Relaxed structures from a DFT study of the reaction CH3* + H* → CH4(g) (recombinative desorption) at the two atoms of one dimer (Si-CH3 and Si-H) on otherwise H-covered Si(001)-2×1

They can include metastable forms and reference structures, such as a clean host or a free molecule. Learned potentials proposed many of the starting structures, and made any amorphous part.

A slab (CH50Si112), relaxed in r2SCAN+rVV10 with the first 64 atoms held:
163
Lattice="15.3748 0 0 0 15.3748 0 0 0 25" pbc="T T F"
H 1.922 0.789 6
H 5.766 0.789 6
H 9.609 0.789 6
H 13.453 0.789 6
H 1.922 3.055 6
H 5.766 3.055 6
H 9.609 3.055 6
H 13.453 3.055 6
H 1.922 4.633 6
H 5.766 4.633 6
H 9.609 4.633 6
H 13.453 4.633 6
H 1.922 6.899 6
H 5.766 6.899 6
H 9.609 6.899 6
H 13.453 6.899 6
H 1.922 8.476 6
H 5.766 8.476 6
H 9.609 8.476 6
H 13.453 8.476 6
H 1.922 10.742 6
H 5.766 10.742 6
H 9.609 10.742 6
H 13.453 10.742 6
H 1.922 12.32 6
H 5.766 12.32 6
H 9.609 12.32 6
H 13.453 12.32 6
H 1.922 14.586 6
H 5.766 14.586 6
H 9.609 14.586 6
H 13.453 14.586 6
Si 1.922 1.922 6.968
Si 5.766 1.922 6.968
Si 9.609 1.922 6.968
Si 13.453 1.922 6.968
Si 1.922 5.766 6.968
Si 5.766 5.766 6.968
Si 9.609 5.766 6.968
Si 13.453 5.766 6.968
Si 1.922 9.609 6.968
Si 5.766 9.609 6.968
Si 9.609 9.609 6.968
Si 13.453 9.609 6.968
Si 1.922 13.453 6.968
Si 5.766 13.453 6.968
Si 9.609 13.453 6.968
Si 13.453 13.453 6.968
Si 0 1.922 8.327
Si 3.844 1.922 8.327
Si 7.687 1.922 8.327
Si 11.531 1.922 8.327
Si 0 5.766 8.327
Si 3.844 5.766 8.327
Si 7.687 5.766 8.327
Si 11.531 5.766 8.327
Si 0 9.609 8.327
Si 3.844 9.609 8.327
Si 7.687 9.609 8.327
Si 11.531 9.609 8.327
Si 0 13.453 8.327
Si 3.844 13.453 8.327
Si 7.687 13.453 8.327
Si 11.531 13.453 8.327
Si 3.877 0 9.684
Si 7.655 0 9.684
Si 11.564 0 9.684
Si 15.342 0 9.684
Si 3.877 3.844 9.684
Si 7.655 3.844 9.684
Si 11.563 3.844 9.684
Si 15.341 3.844 9.684
Si 3.877 7.687 9.684
Si 7.655 7.687 9.684
Si 11.565 7.687 9.684
Si 15.342 7.687 9.684
Si 3.877 11.531 9.684
Si 7.655 11.531 9.684
Si 11.563 11.531 9.684
Si 15.341 11.531 9.684
Si 1.922 0 10.958
Si 9.609 0 10.958
Si 1.922 3.844 10.958
Si 9.609 3.845 10.959
Si 1.922 7.687 10.957
Si 9.61 7.687 10.957
Si 1.922 11.531 10.958
Si 9.609 11.529 10.959
Si 5.766 0 11.125
Si 13.453 0 11.126
Si 5.765 3.844 11.125
Si 13.453 3.844 11.126
Si 5.765 7.687 11.125
Si 13.453 7.687 11.126
Si 5.765 11.531 11.125
Si 13.453 11.53 11.126
Si 1.922 1.922 12.274
Si 9.609 1.922 12.274
Si 1.922 5.766 12.274
Si 9.61 5.768 12.274
Si 1.922 9.609 12.273
Si 9.61 9.607 12.274
Si 1.922 13.453 12.274
Si 9.609 13.452 12.274
Si 5.766 1.922 12.526
Si 13.452 1.922 12.528
Si 5.769 5.765 12.526
Si 13.452 5.766 12.528
Si 5.769 9.609 12.526
Si 13.452 9.609 12.528
Si 5.766 13.453 12.526
Si 13.452 13.453 12.528
Si 0.109 1.922 13.767
Si 3.735 1.922 13.767
Si 7.796 1.922 13.767
Si 11.421 1.922 13.768
Si 0.11 5.765 13.767
Si 3.737 5.765 13.765
Si 7.799 5.777 13.767
Si 11.422 5.769 13.769
Si 0.11 9.609 13.767
Si 3.737 9.61 13.765
Si 7.799 9.597 13.768
Si 11.422 9.606 13.769
Si 0.109 13.453 13.767
Si 3.735 13.453 13.767
Si 7.796 13.452 13.767
Si 11.421 13.452 13.768
Si 0.718 0 14.987
Si 3.126 0 14.986
Si 8.404 0 14.986
Si 10.813 0 14.987
Si 0.718 3.844 14.986
Si 3.127 3.844 14.986
Si 8.404 3.848 14.981
Si 10.812 3.846 14.985
Si 0.718 7.687 14.986
Si 3.127 7.687 14.983
Si 8.387 7.687 15.023
Si 10.8 7.687 14.986
Si 0.719 11.531 14.986
Si 3.127 11.531 14.986
Si 8.404 11.526 14.981
Si 10.812 11.529 14.985
H 0.183 0 16.381
H 3.662 0 16.38
H 7.869 -0.001 16.38
H 11.347 0 16.381
H 0.184 3.844 16.381
H 3.663 3.845 16.38
H 7.871 3.843 16.377
H 11.344 3.845 16.381
H 0.186 7.687 16.381
H 3.662 7.688 16.378
H 11.341 7.688 16.379
H 0.184 11.53 16.381
H 3.663 11.53 16.38
H 7.871 11.531 16.377
H 11.344 11.53 16.381
H 6.602 7.695 16.752
C 7.693 7.686 16.776
H 8.017 6.796 17.319
H 8.031 8.567 17.325
